Relaxed structures from a DFT study of N on S's site at the I2 stacking fault on (0001) in CdS (P63mc)

They can include metastable forms and reference structures, such as a clean host or a free molecule. Learned potentials proposed many of the starting structures, and made any amorphous part.

A guest at one site (Cd96NS95, charge -1), relaxed in r2SCAN:
192
Lattice="12.4917 -7.2121 0 0 14.4242 0 -2.082 -1.202 27.0713" pbc="T T T"
Cd 6.248 -3.608 -0.001
Cd 10.412 -3.609 0
Cd 8.33 -0.002 -0.002
Cd 6.247 3.604 0.002
Cd 10.413 3.604 -0.001
Cd 0.002 7.21 -0.001
Cd 4.166 7.21 -0.002
Cd 8.33 7.211 -0.001
Cd 2.083 10.817 0
S 6.245 -3.606 2.548
S 10.413 -3.609 2.55
S 0.001 -0.002 2.538
S 4.166 -0.002 2.54
S 8.327 0 2.548
S 2.084 3.605 2.54
S 10.414 3.606 2.548
S 0.002 7.208 2.548
S 4.166 7.208 2.548
S 8.332 7.213 2.548
S 2.083 10.819 2.55
S 6.246 3.604 2.551
Cd 10.417 -6.013 3.402
Cd 4.164 -2.4 3.402
Cd 8.33 -2.405 3.394
Cd 2.083 1.2 3.386
Cd 6.242 1.199 3.402
Cd 10.412 1.201 3.394
Cd 0.006 4.803 3.401
Cd 4.161 4.803 3.402
Cd 8.33 4.807 3.394
Cd 2.084 8.413 3.394
Cd 6.247 8.413 3.394
Cd 0.003 12.025 3.402
S 10.424 -6.017 5.945
S 4.164 -2.39 5.945
S 8.33 -2.405 5.938
S 2.083 1.202 5.923
S 6.234 1.195 5.945
S 10.411 1.202 5.938
S 0.013 4.8 5.945
S 4.153 4.8 5.945
S 8.327 4.807 5.938
S 2.083 8.416 5.938
S 6.247 8.414 5.938
S 0.002 12.034 5.945
Cd 6.242 -3.603 6.787
Cd 10.415 -3.609 6.788
Cd 0.022 0.012 6.834
Cd 4.143 0.012 6.834
Cd 8.323 0.002 6.787
Cd 2.083 3.581 6.834
Cd 6.243 3.603 6.788
Cd 10.415 3.609 6.787
Cd 0.002 7.206 6.787
Cd 4.164 7.206 6.787
Cd 8.334 7.214 6.787
Cd 2.083 10.823 6.789
S 6.238 -3.602 9.329
S 10.414 -3.608 9.326
S 8.321 0.005 9.328
S 6.243 3.605 9.326
S 10.417 3.61 9.328
S -0.001 7.204 9.328
S 4.165 7.205 9.328
S 8.335 7.218 9.328
S 2.082 10.823 9.326
S 0.052 0.031 9.364
S 4.112 0.031 9.364
S 2.082 3.547 9.364
Cd 10.435 -6.021 10.178
Cd 4.161 -2.375 10.176
Cd 8.332 -2.406 10.16
Cd 6.221 1.191 10.177
Cd 10.41 1.203 10.17
Cd 0.023 4.793 10.178
Cd 4.141 4.793 10.176
Cd 8.324 4.807 10.16
Cd 2.082 8.419 10.16
Cd 6.246 8.415 10.17
Cd 0.002 12.048 10.177
Cd 2.081 1.203 10.532
S 10.477 -5.989 12.716
S 4.111 -2.351 12.715
S 8.326 -2.403 12.706
N 2.079 1.205 12.696
S 6.175 1.223 12.715
S 10.409 1.204 12.716
S 0.016 4.74 12.716
S 4.145 4.739 12.715
S 8.327 4.81 12.706
S 2.081 8.415 12.706
S 6.244 8.416 12.716
S 0.051 12.073 12.716
Cd 2.081 -0.84 13.401
Cd 0.308 2.226 13.401
Cd 3.851 2.226 13.401
Cd 8.37 -4.824 13.515
Cd 6.227 -1.19 13.506
Cd 10.445 -1.23 13.515
Cd 8.282 2.389 13.514
Cd 2.081 5.99 13.505
Cd 6.208 5.982 13.514
Cd 10.426 6.022 13.506
Cd 0.006 9.664 13.514
Cd 4.155 9.665 13.514
S 2.081 -1.176 16.007
S 0.02 2.393 16.008
S 4.141 2.391 16.007
S 8.332 -4.81 16.075
S 6.24 -1.198 16.073
S 10.413 -1.204 16.075
S 8.322 2.402 16.074
S 2.082 6.004 16.073
S 6.24 6.008 16.074
S 10.415 6.013 16.074
S -0.001 9.622 16.075
S 4.163 9.623 16.074
Cd 6.25 -3.6 16.894
Cd 10.448 -3.628 16.859
Cd 0.021 0.014 16.884
Cd 4.141 0.012 16.885
Cd 8.325 -0.006 16.894
Cd 2.081 3.581 16.883
Cd 6.205 3.584 16.858
Cd 10.404 3.611 16.894
Cd 0.007 7.214 16.893
Cd 4.156 7.215 16.894
Cd 8.329 7.205 16.894
Cd 2.081 10.864 16.858
S 10.417 -3.61 19.433
S 6.239 3.602 19.432
S 2.082 10.826 19.432
S 6.249 -3.607 19.456
S 0 0 19.451
S 4.164 0 19.451
S 8.33 -0.003 19.456
S 2.083 3.606 19.45
S 10.407 3.605 19.456
S 0.001 7.214 19.456
S 4.163 7.215 19.456
S 8.325 7.209 19.456
Cd 8.336 -4.807 20.273
Cd 2.082 -1.201 20.278
Cd 6.245 -1.202 20.279
Cd 10.413 -1.211 20.274
Cd 0.002 2.403 20.277
Cd 4.163 2.403 20.278
Cd 8.319 2.405 20.274
Cd 2.082 6.008 20.278
Cd 6.243 6.001 20.274
Cd 10.412 6.011 20.277
Cd 0.006 9.622 20.273
Cd 4.158 9.623 20.274
S 8.331 -4.809 22.834
S 2.084 -1.204 22.838
S 6.248 -1.204 22.839
S 10.412 -1.204 22.835
S 0.002 2.404 22.838
S 4.166 2.403 22.838
S 8.327 2.403 22.835
S 2.084 6.009 22.839
S 6.246 6.006 22.835
S 10.411 6.008 22.837
S 0.003 9.615 22.834
S 4.165 9.616 22.835
Cd 6.248 -3.609 23.671
Cd 10.411 -3.607 23.673
Cd 0.002 -0.001 23.669
Cd 4.166 -0.001 23.672
Cd 8.331 -0.001 23.671
Cd 2.084 3.605 23.672
Cd 6.247 3.604 23.677
Cd 10.411 3.603 23.668
Cd 0.001 7.212 23.671
Cd 4.166 7.211 23.671
Cd 8.328 7.211 23.668
Cd 2.083 10.816 23.673
S 6.248 -3.608 26.227
S 10.41 -3.607 26.227
S 0.002 -0.002 26.223
S 4.167 -0.001 26.226
S 8.33 -0.002 26.227
S 2.085 3.605 26.226
S 6.248 3.604 26.231
S 10.412 3.602 26.223
S 0.002 7.211 26.227
S 4.166 7.211 26.227
S 8.328 7.211 26.223
S 2.083 10.815 26.226
Cd 2.084 -1.204 27.064
Cd 0.002 2.403 27.064
Cd -2.081 13.22 27.062

A guest at one site (Cd96NS95, charge -1), relaxed in r2SCAN:
192
Lattice="12.4917 -7.2121 0 0 14.4242 0 -2.082 -1.202 27.0713" pbc="T T T"
S 6.247 -3.606 2.536
S 10.409 -3.605 2.537
S 0.001 0.001 2.533
S 4.163 0 2.538
S 8.329 0.001 2.538
S 2.081 3.606 2.538
S 6.246 3.607 2.536
S 10.412 3.606 2.542
S 0 7.214 2.536
S 4.165 7.214 2.539
S 8.329 7.215 2.542
S 2.082 10.818 2.537
Cd 10.413 -6.009 3.382
Cd 4.165 -2.404 3.379
Cd 8.327 -2.403 3.381
Cd 2.081 1.202 3.38
Cd 6.246 1.203 3.378
Cd 10.41 1.201 3.384
Cd 0 4.809 3.379
Cd 4.164 4.809 3.378
Cd 8.328 4.809 3.38
Cd 2.082 8.414 3.381
Cd 6.245 8.415 3.384
Cd 0.002 12.024 3.382
S 10.415 -6.011 5.931
S 4.165 -2.402 5.928
S 8.327 -2.399 5.931
S 2.083 1.203 5.927
S 6.245 1.203 5.926
S 10.406 1.201 5.933
S 0.002 4.808 5.928
S 4.164 4.807 5.926
S 8.326 4.807 5.929
S 2.085 8.411 5.931
S 6.243 8.412 5.933
S 0.002 12.026 5.931
Cd 6.246 -3.606 6.776
Cd 10.41 -3.604 6.775
Cd 0.007 0.004 6.792
Cd 4.164 0.003 6.781
Cd 8.321 0.004 6.791
Cd 2.085 3.605 6.781
Cd 6.243 3.605 6.782
Cd 10.411 3.608 6.775
Cd 0 7.212 6.776
Cd 4.164 7.205 6.791
Cd 8.33 7.213 6.775
Cd 2.083 10.817 6.775
S 6.245 -3.612 9.319
S 10.406 -3.601 9.319
S 0.02 0.011 9.337
S 4.164 0.002 9.323
S 8.309 0.011 9.335
S 2.084 3.605 9.323
S 6.244 3.605 9.323
S 10.414 3.611 9.319
S -0.005 7.213 9.319
S 4.164 7.189 9.335
S 8.334 7.213 9.319
S 2.084 10.812 9.319
Cd 10.417 -6.007 10.168
Cd 4.164 -2.402 10.169
Cd 8.322 -2.399 10.168
Cd 2.104 1.215 10.221
Cd 6.224 1.214 10.22
Cd 10.403 1.205 10.168
Cd 0.003 4.807 10.169
Cd 4.164 4.783 10.22
Cd 8.326 4.807 10.169
Cd 2.084 8.406 10.168
Cd 6.245 8.406 10.168
Cd 0.006 12.024 10.168
S 10.417 -6.004 12.711
S 4.164 -2.4 12.707
S 8.319 -2.402 12.711
S 10.404 1.208 12.711
S 0.004 4.805 12.707
S 8.324 4.806 12.706
S 2.08 8.404 12.711
S 6.248 8.405 12.711
S 0.01 12.022 12.711
S 2.135 1.232 12.751
S 6.194 1.232 12.751
S 4.165 4.747 12.751
Cd 10.414 -1.205 13.541
Cd 10.406 6.007 13.541
Cd 4.164 9.62 13.541
Cd 8.328 -4.808 13.558
Cd 2.085 -1.175 13.564
Cd 6.243 -1.174 13.564
Cd 0.026 2.392 13.564
Cd 8.303 2.392 13.564
Cd 2.105 5.993 13.564
Cd 6.224 5.993 13.564
Cd 0 9.616 13.558
Cd 4.164 2.403 13.927
S 8.327 -4.809 16.104
S 2.134 -1.153 16.103
S 6.192 -1.153 16.103
S 10.41 -1.203 16.087
S 0.069 2.424 16.103
N 4.163 2.402 16.091
S 8.258 2.424 16.103
S 2.099 5.937 16.103
S 6.229 5.938 16.103
S 10.408 6.009 16.087
S 0 9.615 16.104
S 4.164 9.616 16.087
Cd 4.162 0.357 16.796
Cd 2.392 3.424 16.796
Cd 5.934 3.425 16.797
Cd 6.236 -3.561 16.902
Cd 10.453 -3.622 16.903
Cd 0.016 0.008 16.886
Cd 8.311 0.009 16.886
Cd 10.365 3.59 16.903
Cd 0.035 7.18 16.902
Cd 4.164 7.192 16.886
Cd 8.292 7.18 16.903
Cd 2.091 10.862 16.903
S 4.164 0.031 19.401
S 2.109 3.59 19.401
S 6.219 3.591 19.402
S 6.246 -3.598 19.461
S 10.416 -3.611 19.461
S -0.005 -0.003 19.452
S 8.332 -0.003 19.452
S 10.403 3.601 19.462
S 0.007 7.208 19.462
S 4.164 7.217 19.452
S 8.32 7.208 19.462
S 2.081 10.826 19.461
Cd 2.108 -1.175 20.247
Cd 6.219 -1.175 20.247
Cd 0.036 2.413 20.247
Cd 8.291 2.413 20.248
Cd 2.092 5.974 20.247
Cd 6.236 5.974 20.248
Cd 8.327 -4.808 20.274
Cd 10.41 -1.203 20.276
Cd 4.164 2.404 20.308
Cd 10.409 6.009 20.276
Cd 0 9.616 20.274
Cd 4.164 9.617 20.276
S 8.328 -4.808 22.837
S 2.086 -1.199 22.819
S 6.242 -1.199 22.82
S 10.409 -1.201 22.838
S 0.004 2.406 22.82
S 8.323 2.406 22.82
S 2.082 6.006 22.82
S 6.245 6.005 22.82
S 10.41 6.011 22.839
S 0 9.616 22.837
S 4.164 9.615 22.838
S 4.164 2.405 22.864
Cd 6.246 -3.599 23.656
Cd 10.415 -3.609 23.656
Cd 0.006 0.004 23.651
Cd 4.164 -0.006 23.667
Cd 8.321 0.004 23.653
Cd 2.077 3.609 23.667
Cd 6.251 3.609 23.669
Cd 10.404 3.602 23.656
Cd 0.006 7.209 23.656
Cd 4.164 7.205 23.653
Cd 8.321 7.209 23.656
Cd 2.082 10.825 23.656
S 6.246 -3.604 26.217
S 10.41 -3.606 26.218
S 0.001 0.001 26.213
S 4.164 -0.002 26.225
S 8.327 0.001 26.215
S 2.08 3.608 26.226
S 6.249 3.608 26.228
S 10.409 3.605 26.218
S 0.001 7.212 26.217
S 4.164 7.212 26.215
S 8.326 7.213 26.218
S 2.081 10.819 26.218
Cd 10.41 -8.414 27.048
Cd 8.328 -4.807 27.053
Cd 2.079 -1.202 27.055
Cd 6.249 -1.202 27.056
Cd 10.41 -1.201 27.051
Cd -0.002 2.403 27.055
Cd 4.164 2.405 27.052
Cd 8.33 2.402 27.059
Cd 2.083 6.013 27.056
Cd 6.245 6.013 27.059
Cd 0 9.616 27.053
Cd 4.164 9.616 27.051

A guest at one site (Cd96NS95, charge -1), relaxed in r2SCAN:
192
Lattice="12.4917 -7.2121 0 0 14.4242 0 -2.082 -1.202 27.0713" pbc="T T T"
Cd 6.246 -3.607 0.011
Cd 10.411 -3.612 0.018
Cd 0 0 0.001
Cd 4.158 0.002 0.018
Cd 8.328 0 0.011
Cd 2.081 3.6 0.018
Cd 6.246 3.606 0.011
Cd 10.414 3.61 0.018
Cd 0 7.213 0.011
Cd 4.164 7.212 0.011
Cd 8.333 7.214 0.018
Cd 2.078 10.822 0.018
S 0 0 2.537
S 6.246 -3.606 2.555
S 10.411 -3.62 2.561
S 4.151 0.006 2.561
S 8.328 0 2.556
S 2.081 3.592 2.561
S 6.247 3.607 2.555
S 10.422 3.614 2.561
S 0 7.212 2.555
S 4.164 7.212 2.556
S 8.341 7.218 2.561
S 2.071 10.826 2.561
Cd 10.432 -6.022 3.449
Cd 4.161 -2.402 3.404
Cd 8.333 -2.407 3.404
Cd 2.061 1.19 3.449
Cd 6.24 1.199 3.404
Cd 10.411 1.209 3.405
Cd 0 4.804 3.404
Cd 4.159 4.805 3.404
Cd 8.332 4.81 3.404
Cd 2.082 8.421 3.404
Cd 6.252 8.411 3.405
Cd 0 12.045 3.449
S 4.164 -2.404 5.942
S 8.338 -2.407 5.946
S 6.238 1.195 5.946
S 10.408 1.213 5.946
S 0 4.809 5.942
S 4.154 4.805 5.946
S 8.328 4.808 5.942
S 2.084 8.425 5.946
S 6.254 8.407 5.946
S 10.46 -6.039 5.977
S 2.032 1.173 5.977
S 0 12.078 5.977
Cd 6.246 -3.606 6.779
Cd 10.417 -3.632 6.796
Cd 4.138 0.007 6.796
Cd 8.328 0 6.789
Cd 2.075 3.58 6.796
Cd 6.246 3.606 6.779
Cd 10.429 3.625 6.796
Cd 0 7.213 6.779
Cd 4.164 7.212 6.789
Cd 8.354 7.219 6.796
Cd 2.063 10.837 6.796
Cd 0 0 7.143
S 10.43 -3.675 9.333
S 6.249 -3.607 9.324
N 0 0 9.306
S 4.094 0.018 9.333
S 8.328 0 9.334
S 2.062 3.537 9.333
S 6.244 3.605 9.324
S 10.46 3.658 9.333
S 0 7.215 9.324
S 4.164 7.212 9.334
S 8.399 7.23 9.333
S 2.032 10.87 9.333
Cd 10.722 -6.19 10.013
Cd 1.771 1.022 10.013
Cd 0 12.38 10.013
Cd 4.15 -2.395 10.119
Cd 8.367 -2.433 10.128
Cd 6.201 1.183 10.128
Cd 10.416 1.251 10.128
Cd 0 4.791 10.12
Cd 4.126 4.779 10.128
Cd 8.343 4.817 10.12
Cd 6.291 8.395 10.128
Cd 2.076 8.463 10.128
S 10.432 -6.022 12.619
S 2.06 1.189 12.619
S 0.001 12.045 12.619
S 4.16 -2.401 12.687
S 8.333 -2.407 12.689
S 6.241 1.199 12.689
S 10.41 1.208 12.688
S 0.001 4.803 12.687
S 4.159 4.805 12.689
S 8.333 4.811 12.688
S 2.083 8.42 12.689
S 6.252 8.411 12.689
Cd 8.368 -4.831 13.469
Cd 2.061 -1.189 13.495
Cd 6.245 -1.209 13.507
Cd 10.417 -1.2 13.507
Cd 0.001 2.379 13.495
Cd 4.124 2.381 13.469
Cd 8.323 2.409 13.507
Cd 2.076 6.012 13.507
Cd 6.248 6.003 13.507
Cd 10.432 6.023 13.495
Cd 4.17 9.621 13.507
Cd 0.001 9.663 13.469
S 8.335 -4.812 16.045
S 4.157 2.399 16.044
S 0.001 9.624 16.045
S 2.082 -1.202 16.063
S 6.247 -1.204 16.071
S 10.411 -1.2 16.07
S 0.001 2.403 16.063
S 8.326 2.403 16.071
S 2.081 6.012 16.071
S 6.245 6.008 16.071
S 10.411 6.01 16.063
S 4.167 9.616 16.07
Cd 6.257 -3.612 16.89
Cd 10.41 -3.609 16.892
Cd 0.001 0 16.895
Cd 4.162 0.002 16.893
Cd 8.328 -0.001 16.9
Cd 2.083 3.603 16.893
Cd 6.235 3.599 16.889
Cd 10.413 3.607 16.892
Cd 0 7.224 16.89
Cd 4.164 7.212 16.9
Cd 8.331 7.214 16.892
Cd 2.08 10.819 16.892
S 6.248 -3.608 19.452
S 10.41 -3.605 19.453
S 0.001 0 19.455
S 4.165 0.001 19.454
S 8.328 -0.001 19.459
S 2.083 3.606 19.454
S 6.242 3.604 19.45
S 10.41 3.605 19.452
S 0 7.215 19.452
S 4.163 7.213 19.459
S 8.327 7.213 19.452
S 2.083 10.817 19.453
Cd 8.329 -4.808 20.29
Cd 2.083 -1.203 20.287
Cd 6.245 -1.204 20.289
Cd 10.412 -1.202 20.29
Cd 0 2.405 20.287
Cd 4.163 2.403 20.294
Cd 8.326 2.405 20.286
Cd 2.08 6.01 20.289
Cd 6.246 6.007 20.286
Cd 10.41 6.01 20.284
Cd 0.001 9.617 20.29
Cd 4.166 9.618 20.29
S 8.329 -4.807 22.843
S 2.083 -1.203 22.841
S 6.246 -1.203 22.845
S 10.411 -1.202 22.845
S 0 2.406 22.841
S 4.164 2.404 22.848
S 8.326 2.404 22.841
S 2.081 6.01 22.845
S 6.245 6.008 22.841
S 10.41 6.01 22.839
S 0.002 9.616 22.843
S 4.164 9.617 22.845
Cd 6.247 -3.607 23.688
Cd 10.41 -3.607 23.689
Cd 0.001 0 23.678
Cd 4.163 -0.001 23.688
Cd 8.328 0.001 23.686
Cd 2.081 3.606 23.688
Cd 6.247 3.606 23.69
Cd 10.409 3.605 23.679
Cd 0 7.213 23.688
Cd 4.165 7.211 23.686
Cd 8.327 7.212 23.679
Cd 2.082 10.819 23.689
S 6.249 -3.607 26.237
S 10.41 -3.608 26.238
S 0.001 0 26.226
S 4.162 -0.002 26.237
S 8.327 0.003 26.235
S 2.079 3.605 26.237
S 6.247 3.607 26.239
S 10.41 3.605 26.227
S 0 7.215 26.237
S 4.166 7.21 26.235
S 8.327 7.212 26.226
S 2.081 10.819 26.238

A guest at one site (Cd96NS95, charge -1), relaxed in r2SCAN:
192
Lattice="12.4917 -7.2121 0 0 14.4242 0 -2.082 -1.202 27.0713" pbc="T T T"
Cd 6.246 -3.605 0.009
Cd 10.416 -3.633 0.031
Cd 4.136 0.009 0.03
Cd 8.327 0.001 0.025
Cd 2.075 3.579 0.03
Cd 6.245 3.607 0.009
Cd 10.43 3.626 0.031
Cd 0 7.214 0.009
Cd 4.163 7.213 0.025
Cd 8.355 7.221 0.031
Cd 2.061 10.838 0.03
Cd 0 0.001 0.387
S 10.429 -3.676 2.568
S 6.249 -3.607 2.554
N 0 0.001 2.55
S 4.093 0.02 2.568
S 8.328 0.001 2.57
S 2.063 3.536 2.568
S 6.242 3.605 2.554
S 10.461 3.659 2.569
S 0 7.217 2.554
S 4.164 7.213 2.57
S 8.399 7.232 2.569
S 2.03 10.871 2.568
Cd 10.721 -6.189 3.257
Cd 4.151 -2.395 3.348
Cd 1.771 1.023 3.257
Cd 0 4.793 3.348
Cd 8.341 4.817 3.348
Cd 0 12.38 3.257
Cd 8.365 -2.434 3.365
Cd 6.201 1.186 3.364
Cd 10.417 1.25 3.364
Cd 4.126 4.778 3.365
Cd 6.291 8.398 3.364
Cd 2.074 8.462 3.365
S 10.437 -6.025 5.863
S 4.169 -2.406 5.914
S 8.336 -2.407 5.924
S 2.055 1.187 5.862
S 6.239 1.198 5.924
S 10.409 1.211 5.923
S 0 4.815 5.914
S 4.156 4.805 5.924
S 8.323 4.806 5.914
S 2.083 8.424 5.924
S 6.253 8.41 5.923
S 0 12.053 5.863
Cd 6.247 -3.606 6.737
Cd 10.42 -3.641 6.709
Cd 4.127 0.01 6.709
Cd 8.328 0.001 6.737
Cd 2.071 3.571 6.709
Cd 6.244 3.606 6.737
Cd 10.436 3.634 6.709
Cd 0 7.215 6.737
Cd 4.164 7.213 6.737
Cd 8.364 7.222 6.709
Cd 2.056 10.846 6.709
Cd 0 0.001 6.77
S 6.245 -3.604 9.3
S 10.41 -3.609 9.282
S 0 0.001 9.325
S 4.159 0.003 9.282
S 8.328 0.002 9.299
S 2.081 3.602 9.282
S 6.246 3.607 9.299
S 10.414 3.61 9.281
S 0 7.213 9.3
S 4.164 7.213 9.299
S 8.332 7.216 9.281
S 2.078 10.822 9.282
Cd 10.405 -6.006 10.127
Cd 4.158 -2.399 10.112
Cd 8.334 -2.406 10.117
Cd 2.087 1.206 10.129
Cd 6.239 1.2 10.117
Cd 10.41 1.21 10.117
Cd 0 4.802 10.112
Cd 4.158 4.805 10.117
Cd 8.334 4.813 10.11
Cd 2.082 8.422 10.117
Cd 6.252 8.412 10.117
Cd 0 12.015 10.127
S 10.407 -6.007 12.687
S 4.164 -2.403 12.676
S 8.329 -2.402 12.679
S 2.084 1.204 12.689
S 6.244 1.202 12.679
S 10.41 1.204 12.679
S 0 4.809 12.675
S 4.162 4.808 12.679
S 8.328 4.81 12.673
S 2.083 8.416 12.679
S 6.247 8.415 12.679
S 0.001 12.018 12.687
Cd 8.325 -4.804 13.521
Cd 2.084 -1.202 13.519
Cd 6.245 -1.202 13.517
Cd 10.411 -1.2 13.517
Cd 0 2.407 13.519
Cd 4.166 2.407 13.525
Cd 8.326 2.406 13.513
Cd 2.081 6.011 13.517
Cd 6.246 6.009 13.513
Cd 10.409 6.011 13.516
Cd 0.001 9.614 13.521
Cd 4.165 9.618 13.517
S 8.327 -4.805 16.075
S 2.084 -1.203 16.074
S 6.245 -1.201 16.074
S 10.41 -1.201 16.074
S -0.001 2.407 16.074
S 4.165 2.406 16.08
S 8.326 2.405 16.069
S 2.082 6.011 16.074
S 6.245 6.01 16.069
S 10.409 6.011 16.071
S 0.002 9.615 16.075
S 4.164 9.617 16.074
Cd 6.245 -3.605 16.923
Cd 10.409 -3.605 16.924
Cd 0.001 0.001 16.914
Cd 4.164 0 16.923
Cd 8.328 0.002 16.92
Cd 2.081 3.607 16.923
Cd 6.248 3.608 16.924
Cd 10.409 3.605 16.914
Cd 0 7.212 16.923
Cd 4.165 7.213 16.92
Cd 8.326 7.213 16.914
Cd 2.082 10.819 16.924
S 6.248 -3.606 19.472
S 10.409 -3.607 19.473
S 0 0.001 19.461
S 4.161 -0.001 19.472
S 8.327 0.004 19.469
S 2.079 3.606 19.472
S 6.248 3.608 19.473
S 10.409 3.606 19.461
S 0 7.215 19.472
S 4.166 7.211 19.469
S 8.326 7.213 19.461
S 2.08 10.819 19.473
Cd 8.329 -4.813 20.324
Cd 2.076 -1.2 20.324
Cd 6.246 -1.201 20.316
Cd 10.409 -1.201 20.317
Cd -0.002 2.399 20.324
Cd 4.164 2.405 20.317
Cd 8.332 2.408 20.324
Cd 2.082 6.011 20.316
Cd 6.251 6.013 20.324
Cd 10.409 6.011 20.306
Cd -0.005 9.621 20.324
Cd 4.164 9.616 20.317
S 10.409 6.011 22.843
S 8.329 -4.822 22.867
S 2.068 -1.195 22.867
S 6.246 -1.201 22.861
S 10.409 -1.202 22.862
S -0.002 2.39 22.867
S 4.164 2.405 22.861
S 8.339 2.413 22.867
S 2.082 6.011 22.861
S 6.259 6.017 22.867
S -0.012 9.625 22.867
S 4.163 9.617 22.862
Cd 6.251 -3.609 23.709
Cd 10.409 -3.61 23.71
Cd 4.158 -0.002 23.709
Cd 8.328 0.008 23.71
Cd 2.076 3.603 23.709
Cd 6.25 3.609 23.71
Cd 0 7.22 23.709
Cd 4.169 7.21 23.71
Cd 2.077 10.821 23.71
Cd -0.023 -0.012 23.756
Cd 10.409 3.632 23.756
Cd 8.35 7.2 23.756
S 10.409 -3.606 26.248
S 6.246 3.607 26.248
S 2.081 10.819 26.248
S 6.257 -3.608 26.251
S -0.053 -0.029 26.284
S 4.155 -0.007 26.251
S 8.324 0.012 26.252
S 2.07 3.604 26.251
S 10.409 3.667 26.284
S 0.003 7.224 26.251
S 4.172 7.205 26.252
S 8.38 7.183 26.284
